Relaxed surfaces of AuIr9Zr8Sc2Sb10 (Cm)

Miller indices refer to the conventional cell with roughly a = 7.7 Å, b = 22.3 Å, c = 7.7 Å, beta = 109.4°. A slab's termination, or an adsorbate's site, needn't be the most stable one. Unless it was free, the lattice is the bulk crystal's, which may come from another functional.

A (010) slab (1 Au, 9 Ir, 10 Sb, 2 Sc and 8 Zr atoms), relaxed in r2SCAN+rVV10 with the first 6 atoms held:
30
Lattice="7.7437 0 0 2.5747 7.3006 0 0 0 23.9475" pbc="T T F"
Ir 6.44 7.295 11.95
Zr 1.293 0.921 11.969
Sb 3.882 2.729 11.994
Ir 1.295 3.655 11.981
Zr 6.461 4.564 11.964
Sb 9.022 6.4 11.998
Sb 3.926 2.778 7.37
Sb 9.093 6.435 7.361
Sc 1.343 0.951 7.603
Zr 6.473 4.579 7.599
Ir 9.038 3.71 7.707
Ir 6.5 7.283 7.698
Zr 5.154 0.903 9.708
Ir 5.212 3.686 9.749
Zr 2.57 4.561 9.718
Sb 5.12 6.391 9.748
Ir 0.019 0.014 9.773
Sb 7.734 2.704 9.755
Sb 7.696 2.705 14.149
Sb 5.136 6.374 14.137
Ir 0.063 0.017 14.224
Sc 5.182 0.926 14.208
Ir 5.199 3.704 14.222
Zr 2.553 4.544 14.235
Ir 8.963 3.601 16.264
Zr 1.22 0.929 16.382
Zr 6.442 4.49 16.382
Au 6.438 7.293 16.436
Sb 3.903 2.82 16.592
Sb 9.117 6.39 16.595

A (010) slab (1 Au, 9 Ir, 10 Sb, 2 Sc and 8 Zr atoms), relaxed in r2SCAN+rVV10:
30
Lattice="7.7437 0 0 2.5747 7.3006 0 0 0 23.9958" pbc="T T F"
Sb 7.833 2.786 7.348
Sb 5.234 6.458 7.349
Zr 5.195 0.931 7.605
Zr 2.606 4.587 7.605
Ir 5.136 3.633 7.717
Ir 10.291 7.281 7.73
Sc 1.295 0.915 9.654
Zr 6.408 4.533 9.701
Sb 8.964 6.342 9.732
Ir 3.926 0.017 9.774
Sb 3.811 2.696 9.773
Ir 1.322 3.694 9.774
Au 0.011 0.007 11.998
Zr 5.136 0.93 11.998
Sb 7.738 2.794 11.998
Ir 5.117 3.62 11.998
Zr 2.586 4.532 11.998
Sb 5.21 6.366 11.998
Ir 3.926 0.017 14.222
Sb 3.811 2.696 14.223
Ir 1.322 3.694 14.222
Sc 1.295 0.915 14.341
Zr 6.408 4.533 14.295
Sb 8.964 6.342 14.263
Ir 5.136 3.633 16.279
Ir 10.291 7.281 16.266
Zr 5.195 0.931 16.391
Zr 2.606 4.587 16.391
Sb 7.833 2.786 16.647
Sb 5.234 6.458 16.647

A (001) slab (2 Au, 18 Ir, 20 Sb, 4 Sc and 16 Zr atoms), relaxed in r2SCAN+rVV10 with the first 30 atoms held:
60
Lattice="7.7437 0 0 3.8718 11.17 0 0 0 27.8091" pbc="T T F"
Zr 5.187 0 11.208
Zr 1.296 2.248 11.178
Zr 5.183 4.484 11.174
Zr 9.055 6.686 11.174
Zr 5.168 8.922 11.178
Ir 7.74 0 12.098
Ir 3.895 2.225 12.056
Ir 7.761 4.467 12.083
Ir 3.889 6.703 12.083
Ir 7.767 8.945 12.056
Sb 2.607 0 12.942
Sb 6.454 2.254 13.007
Sb 2.605 4.453 13.008
Sb 6.477 6.717 13.008
Sb 10.326 8.916 13.007
Zr 7.731 0 14.801
Sc 3.916 2.284 14.803
Zr 7.759 4.478 14.817
Zr 3.887 6.692 14.817
Sc 7.788 8.886 14.803
Au 2.605 0 15.73
Ir 6.5 2.222 15.738
Ir 2.588 4.498 15.743
Ir 6.46 6.672 15.743
Ir 10.372 8.948 15.738
Sb 5.17 4.449 16.638
Sb 9.042 6.721 16.638
Sb 5.236 0 16.657
Sb 1.297 2.302 16.657
Sb 5.169 8.868 16.657
Zr 2.527 0 7.592
Sc 6.52 2.319 7.568
Zr 2.583 4.473 7.603
Zr 6.454 6.697 7.603
Sc 10.392 8.851 7.568
Au 5.186 0 8.235
Ir 1.338 2.231 8.458
Ir 5.157 4.516 8.472
Ir 9.029 6.654 8.472
Ir 5.21 8.939 8.458
Sb 0.026 0 9.34
Sb 3.896 2.269 9.332
Sb 7.741 4.446 9.332
Sb 3.869 6.724 9.332
Sb 7.768 8.901 9.332
Zr 2.6 0 18.525
Zr 6.469 2.239 18.491
Zr 2.607 4.48 18.486
Zr 6.479 6.69 18.486
Zr 10.341 8.931 18.491
Ir 5.17 0 19.331
Ir 1.315 2.227 19.332
Ir 5.184 4.468 19.34
Ir 9.056 6.702 19.34
Ir 5.187 8.943 19.332
Sb 7.77 4.466 20.147
Sb 3.898 6.704 20.147
Sb 0.009 0 20.15
Sb 3.892 2.243 20.152
Sb 7.764 8.927 20.152

A (101) slab (5 Au, 45 Ir, 50 Sb, 10 Sc and 40 Zr atoms), relaxed in r2SCAN+rVV10 with the first 30 atoms held:
150
Lattice="12.6399 0 0 0 22.34 0 0 0 24.0241" pbc="T T F"
Zr 1.583 0 12.047
Sb 4.691 0 11.973
Zr 7.903 0 11.977
Ir 3.128 2.225 11.994
Ir 9.449 2.222 12.031
Sb 11.054 4.449 11.998
Zr 1.566 4.484 12.018
Sb 4.731 4.453 12.026
Zr 7.889 4.478 12.007
Ir 3.148 6.703 12.012
Ir 9.485 6.672 12.013
Zr 1.581 8.922 12.012
Sb 4.748 8.916 12.012
Sc 7.858 8.886 12.012
Sb 11.066 8.868 12.012
Ir 3.173 11.17 12.012
Au 9.463 11.17 12.012
Zr 1.581 13.418 12.012
Sb 4.748 13.424 12.012
Sc 7.858 13.454 12.012
Sb 11.066 13.472 12.012
Ir 3.148 15.637 12.012
Ir 9.485 15.668 12.013
Zr 1.566 17.856 12.018
Sb 4.731 17.887 12.026
Zr 7.889 17.862 12.007
Sb 11.054 17.891 11.998
Ir 3.128 20.115 11.994
Ir 9.449 20.118 12.031
Sb 11.012 0 12.051
Sb 11.158 0 7.27
Sb 4.877 8.81 7.34
Sb 4.877 13.53 7.34
Sb 4.868 0 7.353
Sb 4.852 4.429 7.356
Sb 11.158 4.466 7.361
Sb 11.14 8.93 7.384
Sb 11.14 13.41 7.384
Sb 4.852 17.911 7.356
Sb 11.158 17.874 7.361
Au 3.281 11.17 7.488
Zr 1.67 0 7.575
Zr 7.962 0 7.631
Zr 7.943 4.448 7.633
Zr 1.604 4.465 7.618
Sc 1.604 8.856 7.619
Zr 7.938 8.92 7.631
Zr 7.938 13.42 7.631
Sc 1.604 13.484 7.619
Zr 1.604 17.875 7.618
Zr 7.943 17.892 7.633
Ir 3.132 2.201 7.733
Ir 9.458 2.229 7.743
Ir 3.151 6.641 7.734
Ir 9.441 6.695 7.746
Ir 9.441 15.645 7.746
Ir 3.151 15.699 7.734
Ir 3.132 20.139 7.733
Ir 9.458 20.111 7.743
Ir 9.45 11.17 7.763
Zr 4.724 2.237 9.732
Sc 10.988 2.301 9.729
Zr 4.7 6.679 9.743
Zr 11.036 6.697 9.729
Zr 11.069 11.17 9.699
Zr 11.036 15.643 9.729
Zr 4.7 15.661 9.743
Sc 10.988 20.039 9.729
Zr 4.724 20.103 9.732
Ir 6.367 0 9.785
Au 12.601 0 9.757
Sb 7.869 2.24 9.811
Sb 1.545 2.283 9.808
Ir 0.056 4.495 9.775
Ir 6.353 4.462 9.782
Sb 1.541 6.718 9.798
Sb 7.845 6.713 9.824
Ir 0.029 8.947 9.795
Ir 6.319 8.947 9.764
Sb 1.539 11.17 9.796
Zr 4.718 11.17 9.754
Sb 7.796 11.17 9.776
Ir 0.029 13.393 9.795
Ir 6.319 13.393 9.764
Sb 1.541 15.622 9.798
Sb 7.845 15.627 9.824
Ir 0.056 17.845 9.775
Ir 6.353 17.878 9.782
Sb 1.545 20.057 9.808
Sb 7.869 20.1 9.811
Ir 0.046 0 14.24
Sb 1.549 2.238 14.213
Sb 7.865 2.285 14.217
Ir 0.035 4.461 14.245
Ir 6.374 4.496 14.248
Sb 1.534 6.705 14.231
Sb 7.852 6.725 14.195
Ir 0.029 8.943 14.229
Sb 1.537 11.17 14.229
Sb 7.798 11.17 14.247
Ir 0.029 13.397 14.229
Sb 1.534 15.635 14.231
Sb 7.852 15.615 14.195
Ir 6.374 17.844 14.248
Ir 0.035 17.879 14.245
Sb 1.549 20.102 14.213
Sb 7.865 20.055 14.217
Au 6.283 0 14.269
Zr 11.044 2.238 14.295
Sc 4.668 2.3 14.291
Zr 4.701 6.683 14.287
Zr 11.035 6.692 14.29
Ir 6.319 8.95 14.262
Zr 4.716 11.17 14.27
Zr 11.071 11.17 14.324
Ir 6.319 13.39 14.262
Zr 11.035 15.648 14.29
Zr 4.701 15.657 14.287
Sc 4.668 20.04 14.291
Zr 11.044 20.102 14.295
Ir 3.141 2.22 16.281
Ir 9.449 2.21 16.292
Ir 3.15 6.632 16.291
Ir 9.442 6.704 16.279
Ir 9.451 11.17 16.261
Ir 9.442 15.636 16.279
Ir 3.15 15.708 16.291
Ir 3.141 20.12 16.281
Ir 9.449 20.13 16.292
Zr 1.636 0 16.393
Zr 1.625 4.432 16.399
Zr 7.923 4.48 16.399
Sc 1.607 8.848 16.401
Zr 7.934 8.926 16.397
Zr 7.934 13.414 16.397
Sc 1.607 13.492 16.401
Zr 1.625 17.908 16.399
Zr 7.923 17.86 16.399
Zr 7.995 0 16.451
Au 3.277 11.17 16.536
Sb 11.14 8.929 16.638
Sb 11.14 13.411 16.638
Sb 11.184 0 16.67
Sb 4.86 4.426 16.677
Sb 11.15 4.466 16.654
Sb 4.875 8.81 16.686
Sb 4.875 13.53 16.686
Sb 4.86 17.914 16.677
Sb 11.15 17.874 16.654
Sb 4.842 0 16.757

A (15-3) slab (5 Au, 45 Ir, 50 Sb, 10 Sc and 40 Zr atoms), relaxed in r2SCAN+rVV10 with the first 30 atoms held:
150
Lattice="13.4071 0 0 5.974 21.0783 0 0 0 24.0314" pbc="T T F"
Sb 1.472 0.459 12.01
Ir 9.678 1.038 12.016
Sc 4.512 1.533 12.019
Sb 7.423 2.614 12.017
Au 2.231 3.143 12.012
Zr 10.408 3.671 12.009
Sb 13.342 4.755 11.994
Ir 8.189 5.254 12.015
Zr 2.991 5.815 12.008
Sb 5.968 6.843 12.039
Ir 14.155 7.333 12.017
Zr 8.947 7.88 12.025
Sb 11.938 8.952 12.022
Ir 6.71 9.471 11.987
Sc 14.863 9.988 11.969
Sb 4.499 11.053 11.969
Ir 12.635 11.595 12.012
Zr 7.459 12.109 12.031
Sb 10.42 13.177 12.003
Ir 5.211 13.702 12.033
Zr 13.404 14.219 12.008
Sb 16.37 15.284 12.02
Ir 11.198 15.796 12.042
Zr 5.942 16.305 12.043
Ir 17.159 17.898 11.996
Zr 11.935 18.43 12.019
Sb 14.909 19.47 12.031
Ir 9.676 19.985 12.006
Zr 17.869 20.547 12.017
Sb 8.996 17.369 12.062
Sb 4.302 11.082 7.344
Sb 8.88 17.336 7.287
Sb 1.374 0.502 7.368
Sb 7.34 2.559 7.35
Sb 13.31 4.695 7.381
Sb 5.854 6.711 7.378
Sb 11.831 8.917 7.385
Sb 10.329 13.147 7.377
Sb 16.275 15.234 7.375
Sb 14.78 19.46 7.358
Au 6.645 9.461 7.517
Zr 4.42 1.554 7.631
Zr 10.392 3.658 7.632
Zr 2.917 5.769 7.641
Sc 8.954 7.812 7.614
Zr 14.84 9.985 7.636
Zr 7.451 12.163 7.605
Zr 13.364 14.214 7.639
Sc 5.831 16.284 7.562
Zr 17.841 20.536 7.627
Ir 9.695 1.045 7.742
Ir 8.206 5.207 7.743
Ir 12.681 11.596 7.748
Ir 5.233 13.667 7.742
Ir 17.108 17.932 7.742
Zr 11.897 18.41 7.653
Ir 9.706 20.025 7.744
Ir 2.258 3.17 7.767
Ir 14.174 7.372 7.753
Ir 11.208 15.806 7.758
Zr 8.216 0.521 9.741
Sc 14.127 2.617 9.679
Zr 12.665 6.849 9.738
Zr 5.197 8.928 9.749
Zr 11.192 11.062 9.741
Zr 17.14 13.182 9.743
Sc 9.774 15.225 9.738
Zr 15.657 17.385 9.736
Zr 8.244 19.548 9.72
Sb 11.218 1.588 9.815
Ir 5.934 2.079 9.764
Sb 3.81 3.692 9.775
Ir 11.84 4.202 9.778
Zr 6.747 4.73 9.753
Sb 9.704 5.814 9.804
Ir 4.429 6.325 9.807
Sb 2.252 7.919 9.825
Ir 10.399 8.414 9.81
Sb 8.244 9.982 9.811
Ir 16.367 10.507 9.767
Sb 14.193 12.112 9.829
Ir 8.867 12.58 9.768
Sb 6.73 14.199 9.809
Ir 14.86 14.727 9.787
Sb 12.695 16.335 9.829
Au 7.485 16.851 9.754
Sb 18.62 18.451 9.791
Ir 13.376 18.944 9.791
Sb 11.227 20.567 9.828
Ir 19.325 21.021 9.782
Sb 11.167 1.618 14.22
Ir 11.904 4.191 14.221
Sb 9.719 5.771 14.246
Ir 4.407 6.278 14.238
Sb 2.259 7.874 14.201
Sb 8.207 9.995 14.208
Sb 14.136 12.13 14.194
Ir 8.897 12.606 14.245
Sb 6.751 14.221 14.242
Sb 12.722 16.337 14.225
Ir 7.403 16.829 14.222
Sc 15.61 17.366 14.247
Sb 5.253 18.429 14.224
Sb 11.202 20.564 14.201
Zr 8.206 0.519 14.284
Ir 5.93 2.073 14.272
Zr 14.128 2.617 14.332
Sb 3.818 3.684 14.269
Zr 6.736 4.744 14.295
Zr 12.66 6.847 14.29
Ir 10.378 8.399 14.251
Sc 5.29 8.905 14.291
Au 2.999 10.529 14.269
Zr 11.171 11.042 14.282
Zr 3.767 13.22 14.287
Ir 14.861 14.702 14.25
Zr 9.709 15.261 14.297
Ir 13.351 18.951 14.255
Zr 8.212 19.489 14.3
Ir 19.302 21.055 14.271
Ir 9.695 1.007 16.296
Ir 2.249 3.156 16.274
Ir 8.147 5.299 16.294
Ir 14.169 7.408 16.287
Ir 6.709 9.472 16.284
Ir 12.684 11.563 16.287
Ir 5.22 13.616 16.29
Ir 11.201 15.788 16.286
Ir 9.695 20.014 16.286
Zr 4.45 1.541 16.411
Sc 10.349 3.664 16.402
Zr 2.939 5.786 16.4
Zr 8.859 7.88 16.397
Zr 7.419 12.051 16.398
Zr 13.362 14.191 16.402
Sc 5.953 16.222 16.394
Zr 11.863 18.409 16.386
Zr 17.841 20.601 16.4
Zr 14.795 9.966 16.459
Au 17.02 17.87 16.461
Sb 13.335 4.724 16.632
Sb 8.843 17.328 16.646
Sb 1.375 0.487 16.659
Sb 7.353 2.587 16.663
Sb 5.814 6.824 16.68
Sb 11.794 8.902 16.672
Sb 10.332 13.111 16.659
Sb 16.283 15.141 16.67
Sb 14.717 19.505 16.688
Sb 4.373 10.971 16.784

A (35-1) slab (5 Au, 45 Ir, 50 Sb, 10 Sc and 40 Zr atoms), relaxed in r2SCAN+rVV10 with the first 30 atoms held:
150
Lattice="14.8197 0 0 -4.0388 19.0647 0 0 0 24.0331" pbc="T T F"
Ir 7.423 0.042 12.006
Sb 4.749 0.538 12.009
Zr 14.142 1.455 12.015
Ir 11.468 1.905 12.043
Zr 3.354 3.355 12.018
Ir 0.679 3.829 12.017
Sb 12.788 4.3 12.003
Zr 7.41 5.285 12.044
Ir 4.738 5.721 11.999
Sb 2.038 6.215 12.037
Zr 11.459 7.156 12.032
Ir 8.746 7.635 12.034
Sb 6.04 8.122 12.021
Zr 0.687 9.073 12.025
Ir -2.015 9.543 11.988
Sb 10.127 10.003 11.971
Zr 4.709 10.982 12.004
Ir 2.025 11.456 12.015
Sb -0.666 11.918 12.04
Sc 8.745 12.916 11.97
Ir 6.035 13.369 12.013
Sb 3.358 13.857 12.018
Zr -2.03 14.757 12.009
Ir 10.133 15.286 12.015
Sb 7.424 15.726 12.018
Sc 2.084 16.687 12.02
Au -0.664 17.177 12.013
Sb -3.425 17.675 11.995
Zr 6.081 18.594 12.02
Sb 8.801 2.365 12.063
Sb 8.74 2.47 7.286
Sb 9.973 10.12 7.345
Sb 4.649 0.578 7.369
Sb 12.735 4.38 7.378
Sb 1.96 6.289 7.378
Sb 6.011 8.216 7.384
Sb -0.648 12.094 7.379
Sb 3.35 13.957 7.35
Sb 7.368 15.847 7.37
Sb -3.403 17.744 7.373
Au 12.775 9.595 7.515
Zr 14.107 1.463 7.63
Zr 3.333 3.379 7.63
Sc 7.351 5.375 7.561
Zr 11.42 7.121 7.604
Sc 0.746 9.119 7.618
Zr 4.72 11.026 7.641
Zr 8.742 12.933 7.633
Zr -2.049 14.843 7.642
Zr 2.005 16.738 7.631
Ir 0.668 3.803 7.742
Ir 4.68 5.732 7.745
Ir 8.791 7.642 7.744
Ir 2.083 11.478 7.747
Ir 6.088 13.345 7.749
Ir 10.119 15.249 7.75
Zr 6.062 18.634 7.65
Ir 3.372 19.058 7.745
Ir 11.458 1.889 7.755
Ir -0.665 17.137 7.766
Zr 6.722 1.37 9.721
Sc 10.874 3.319 9.741
Zr 0.018 5.234 9.741
Zr 4.042 7.151 9.741
Zr 8.077 9.051 9.745
Zr 12.131 11 9.749
Zr 5.4 14.768 9.742
Zr 9.434 16.684 9.734
Sc -1.353 18.619 9.679
Ir 14.771 0.061 9.776
Sb 12.13 0.466 9.83
Ir 4.036 1.987 9.782
Sb 1.363 2.342 9.812
Au 8.107 3.804 9.755
Sb 5.371 4.294 9.792
Ir 12.119 5.822 9.767
Sb 9.464 6.205 9.81
Ir 1.336 7.662 9.809
Sb -1.295 8.091 9.812
Ir 5.376 9.592 9.79
Sb 2.702 9.982 9.805
Ir 9.439 11.48 9.767
Sb 6.773 11.904 9.835
Zr 1.383 12.85 9.752
Ir -1.38 13.378 9.807
Sb 10.777 13.805 9.824
Ir 2.693 15.292 9.767
Sb 0.055 15.669 9.775
Ir 6.722 17.209 9.793
Sb 4.058 17.599 9.829
Ir 0.004 0.027 14.225
Sb 1.313 2.363 14.221
Ir 8.057 3.878 14.226
Sb 5.412 4.285 14.226
Ir 12.114 5.784 14.242
Sb 9.458 6.174 14.242
Sc 4.027 7.2 14.249
Sb -1.334 8.105 14.208
Ir 5.391 9.606 14.247
Sb 2.724 9.977 14.224
Sb 6.713 11.927 14.195
Ir -1.354 13.425 14.236
Sb 10.817 13.83 14.201
Sb 4.047 17.622 14.203
Sb 12.166 0.471 14.25
Zr 6.74 1.435 14.299
Ir 3.998 1.98 14.272
Zr 10.791 3.336 14.302
Zr 0.009 5.245 14.279
Ir 1.314 7.689 14.254
Zr 8.073 9 14.288
Sc 12.214 10.949 14.294
Au 9.448 11.438 14.269
Zr 1.376 12.853 14.291
Zr 5.403 14.795 14.289
Ir 2.701 15.299 14.277
Sb 0.071 15.669 14.27
Zr 9.427 16.686 14.291
Ir 6.718 17.221 14.254
Zr -1.352 18.62 14.332
Ir 7.403 0.008 16.288
Ir 11.398 1.92 16.29
Ir 0.714 3.843 16.291
Ir 8.812 7.69 16.29
Ir -2.002 9.543 16.286
Ir 2.043 11.447 16.292
Ir 6.096 13.354 16.295
Ir 10.098 15.221 16.288
Ir -0.659 17.151 16.275
Sc 14.111 1.504 16.406
Zr 3.294 3.339 16.403
Sc 7.467 5.344 16.393
Zr 11.475 7.219 16.395
Zr 0.638 9.137 16.395
Zr 4.699 11.03 16.401
Zr -2.038 14.811 16.402
Zr 2.032 16.73 16.417
Zr 6.034 18.655 16.392
Au 4.653 5.844 16.466
Zr 8.716 12.977 16.46
Sb 12.756 4.398 16.644
Sb -3.403 17.697 16.636
Sb 4.655 0.585 16.66
Sb 8.681 2.502 16.659
Sb 1.872 6.33 16.69
Sb 6.078 8.289 16.669
Sb -0.719 12.038 16.664
Sb 3.347 13.934 16.68
Sb 7.365 15.86 16.674
Sb 10.106 10.149 16.782

A (15-1) slab (3 Au, 27 Ir, 30 Sb, 6 Sc and 24 Zr atoms), relaxed in r2SCAN+rVV10 with the first 30 atoms held:
90
Lattice="8.9453 0 0 2.2414 19.3495 0 0 0 24.1893" pbc="T T F"
Sb 8.946 10.269 11.148
Sb 4.456 2.568 11.182
Sb 8.957 2.573 11.183
Sb 2.249 6.46 11.207
Sb 6.694 6.459 11.213
Sb 4.473 10.296 11.189
Sb 2.277 14.223 11.173
Sb 6.671 14.224 11.172
Sb 8.947 18.058 11.221
Sb 4.475 18.088 11.26
Ir 2.234 1.297 12.14
Ir 6.706 1.293 12.105
Ir 4.472 5.132 12.091
Ir 8.944 5.164 12.107
Ir 2.218 9.055 12.101
Ir 6.728 9.055 12.104
Ir 4.473 12.883 12.12
Au 8.946 12.907 12.103
Ir 2.257 16.782 12.086
Ir 6.692 16.784 12.087
Zr 4.475 0.014 13.03
Zr 8.937 0.008 13.027
Zr 2.229 3.866 13.01
Zr 6.713 3.866 13.004
Sc 4.471 7.739 12.96
Zr 8.944 7.725 13.014
Zr 2.272 11.601 13.026
Zr 6.674 11.601 13.026
Zr 4.474 15.481 13.037
Sc 8.946 15.536 13.041
Sb 4.547 0.06 7.641
Sb 8.865 0.061 7.641
Sb 4.474 15.383 7.563
Sb 2.234 3.85 7.735
Sb 6.708 3.887 7.705
Sb 4.471 7.734 7.707
Sb 8.945 7.721 7.7
Sb 2.218 11.619 7.736
Sb 6.728 11.62 7.737
Sb 8.946 15.454 7.721
Au 4.475 18.065 8.337
Ir 4.499 2.599 8.49
Ir 8.915 2.601 8.492
Ir 2.233 6.444 8.51
Ir 6.71 6.45 8.511
Ir 4.472 10.32 8.505
Ir 8.945 10.288 8.489
Ir 2.254 14.206 8.505
Ir 6.693 14.206 8.505
Ir 8.948 18.049 8.523
Zr 2.242 9.021 9.347
Sc 8.946 12.897 9.314
Zr 2.24 16.782 9.338
Zr 6.709 16.782 9.338
Sc 2.233 1.3 9.352
Zr 6.707 1.297 9.384
Zr 4.472 5.158 9.367
Zr 8.943 5.163 9.372
Zr 6.703 9.024 9.35
Zr 4.473 12.889 9.355
Sb 8.944 5.118 14.841
Sb 4.471 5.156 14.817
Sb 2.227 9.039 14.845
Sb 6.717 9.039 14.846
Sb 2.223 16.749 14.846
Sb 6.724 16.769 14.848
Sb 2.216 1.305 14.891
Sb 6.724 1.306 14.881
Sb 4.473 12.903 14.879
Sb 8.946 12.935 14.943
Ir 4.47 0.002 15.741
Ir 2.263 3.901 15.725
Ir 6.679 3.902 15.721
Ir 2.212 11.632 15.714
Ir 6.734 11.633 15.715
Ir 4.477 15.487 15.747
Ir 2.239 19.299 15.708
Ir 8.945 7.71 15.764
Ir 8.943 15.495 15.786
Au 4.472 7.748 15.989
Zr 4.473 2.586 16.571
Sc 8.941 2.582 16.581
Zr 2.16 6.406 16.599
Zr 6.783 6.406 16.599
Zr 8.945 10.308 16.569
Sc 4.472 10.429 16.62
Zr 2.249 14.209 16.59
Zr 6.697 14.21 16.591
Zr 4.479 18.054 16.57
Zr 8.944 18.06 16.581
